Relaxed surfaces of LaCu3S3 (R-3)

Miller indices refer to the conventional cell with roughly a = 6.8 Å, c = 19.9 Å. A slab's termination, or an adsorbate's site, needn't be the most stable one. Unless it was free, the lattice is the bulk crystal's, which may come from another functional.

A (11-23) slab (24 Cu, 8 La and 24 S atoms), relaxed in r2SCAN:
56
Lattice="7.7279 0 0 2.9504 11.318 0 0 0 26.5235" pbc="T T F"
S 4.356 8.944 8.417
S 2.394 1.377 8.459
S 3.404 5.16 8.491
Cu 5.947 10.544 8.546
Cu 3.895 2.998 8.641
Cu 4.955 6.777 8.608
La 7.677 0.106 8.7
La 9.635 7.473 8.715
S 8.12 9.96 8.817
S 6.104 2.431 8.952
S 7.112 6.209 8.963
Cu 4.631 0.791 9.705
Cu 6.687 8.367 9.73
Cu 5.553 4.579 9.751
Cu 4.059 9.017 10.746
Cu 2.09 1.421 10.775
Cu 3.094 5.274 10.809
S 2.456 7.434 11.508
S 3.419 11.174 11.479
S 1.504 3.638 11.556
La 6.678 2.289 11.761
La 7.661 6.039 11.782
S 6.069 8.505 11.943
S 4.124 0.922 11.965
S 5.116 4.71 12.032
Cu 3.537 3.072 12.64
Cu 4.509 6.904 12.634
Cu 5.434 10.688 12.672
Cu 0.117 0.004 13.884
Cu 1.171 3.706 13.852
Cu 2.095 7.49 13.89
S 9.217 9.684 14.491
S 7.258 2.155 14.558
S 8.264 5.89 14.58
La 6.671 8.355 14.741
La 4.704 0.787 14.762
S 3.185 3.221 15.044
S 4.148 6.961 15.015
S 5.1 10.757 14.968
Cu 1.565 1.655 15.748
Cu 3.51 9.12 15.714
Cu 2.545 5.377 15.777
Cu 6.752 2.286 16.819
Cu 7.645 6.027 16.794
Cu 8.78 9.816 16.773
S 5.278 0.646 17.571
S 7.221 8.185 17.561
S 6.213 4.435 17.707
La 3.705 2.971 17.823
La 4.698 6.921 17.809
Cu 7.487 0.079 17.883
Cu 9.378 7.617 17.915
Cu 8.386 3.851 17.977
S 3.201 9.234 18.033
S 1.26 1.699 18.065
S 2.249 5.45 18.107

A (0001) slab (12 Cu, 4 La and 12 S atoms), relaxed in r2SCAN:
28
Lattice="6.7528 0 0 -3.3764 5.8481 0 0 0 27.2936" pbc="T T F"
Cu 2.207 0 8.173
Cu -1.104 1.911 8.173
Cu 2.273 3.937 8.173
S 4.477 0 8.416
S 1.138 1.971 8.416
S -2.239 3.877 8.416
La 3.376 1.949 10.313
La 0 3.899 10.31
S -1.114 1.933 12.101
S 2.259 3.917 12.101
S -1.145 5.846 12.101
Cu 4.457 0 12.801
Cu 1.148 1.988 12.801
Cu -2.229 3.86 12.801
Cu 2.229 0.039 14.493
Cu 5.605 1.911 14.493
Cu 2.295 3.899 14.493
S 1.114 1.966 15.192
S -2.231 3.901 15.192
S 1.117 5.83 15.192
La 0 0 16.983
La 3.376 1.949 16.981
S 2.239 0.022 18.877
S 5.615 1.928 18.877
S 2.276 3.898 18.877
Cu 1.104 1.987 19.121
Cu -2.207 3.899 19.121
Cu 1.104 5.81 19.121

A (10-11) slab (12 Cu, 4 La and 12 S atoms), relaxed in r2SCAN:
28
Lattice="6.7528 0 0 -3.3764 6.9513 0 0 0 25.8675" pbc="T T F"
S 1.094 0.849 7.801
Cu 5.795 0.231 8.512
S 2.267 4.886 8.687
Cu -2.381 5.834 8.957
La 0.065 3.093 9.059
S 4.438 1.537 9.645
Cu 2.213 0.898 9.882
Cu 1.14 6.043 10.4
S -1.035 5.372 10.645
La 3.391 3.746 11.082
S 1.087 2.06 11.543
Cu 5.6 1.37 11.667
Cu -2.241 6.701 12.204
S 2.266 6.063 12.439
S 4.487 2.528 13.428
Cu 2.241 1.89 13.664
Cu 4.529 0.27 14.201
S -1.087 6.532 14.325
La 3.362 4.845 14.786
S 1.035 3.219 15.223
Cu -1.14 2.548 15.467
Cu 1.163 0.742 15.985
S 5.691 0.103 16.223
La -0.065 5.498 16.808
Cu 2.381 2.757 16.91
S 4.486 3.705 17.18
Cu 4.335 1.409 17.356
S 2.283 0.791 18.066

A (11-26) slab (30 Cu, 10 La and 30 S atoms), relaxed in r2SCAN:
70
Lattice="10.2626 0 0 -4.4434 10.8194 0 0 0 26.1141" pbc="T T F"
S 5.316 0.002 7.846
S 2.441 7.323 7.753
S 3.785 3.738 7.88
La 5.051 6.195 8.225
La 3.511 9.972 8.181
Cu 3.76 1.544 8.334
Cu 2.143 5.213 8.446
Cu 0.753 8.626 8.429
S 6.166 8.858 8.595
S 9.129 1.635 8.664
S 7.629 5.242 8.696
Cu 0.542 0.226 9.084
Cu -1.023 3.793 9.11
Cu -2.439 7.428 9.095
S 2.392 0.979 10.153
S 0.849 4.607 10.196
S -0.588 8.149 10.188
Cu 0.454 2.321 10.555
Cu -1.117 5.851 10.626
Cu -2.432 9.533 10.583
La 3.557 3.574 10.724
Cu 5.206 8.459 10.709
La 0.629 10.799 10.7
Cu 8.186 1.206 10.762
Cu 6.651 4.887 10.801
S 3.258 9.741 11.046
S 4.715 6.176 11.101
S 6.223 2.564 11.2
S -3.589 9.066 12.521
S -0.603 1.86 12.571
S -2.103 5.459 12.669
Cu 4.705 10.379 12.845
Cu 7.75 3.16 12.911
Cu 6.229 6.791 12.854
La 0.579 4.457 13.053
La -0.895 8.057 13.061
Cu 2.197 9.355 13.203
Cu 5.241 2.136 13.269
Cu 3.718 5.723 13.26
S 1.787 7.056 13.445
S 0.287 10.655 13.543
S 3.273 3.448 13.593
S 3.724 9.95 14.915
S 5.231 6.339 15.013
S 6.689 2.773 15.068
Cu 3.296 7.627 15.313
Cu 6.204 0.489 15.352
La 9.318 1.716 15.414
Cu 4.741 4.056 15.405
La 6.39 8.941 15.39
Cu 2.116 2.982 15.531
Cu 0.802 6.663 15.488
Cu -0.77 10.193 15.559
S 0.273 4.366 15.926
S -1.165 7.907 15.918
S 1.735 0.716 15.961
Cu 3.585 1.469 17.031
Cu 2.124 5.087 17.019
Cu 0.707 8.722 17.005
S 5.261 0.06 17.45
S 2.317 7.272 17.419
S 3.781 3.656 17.519
Cu -1.069 3.889 17.685
Cu -2.459 7.302 17.668
Cu 0.367 0.151 17.78
La 6.435 2.542 17.933
La 4.895 6.32 17.889
S 6.162 8.776 18.234
S 9.075 1.693 18.268
S 7.506 5.192 18.361
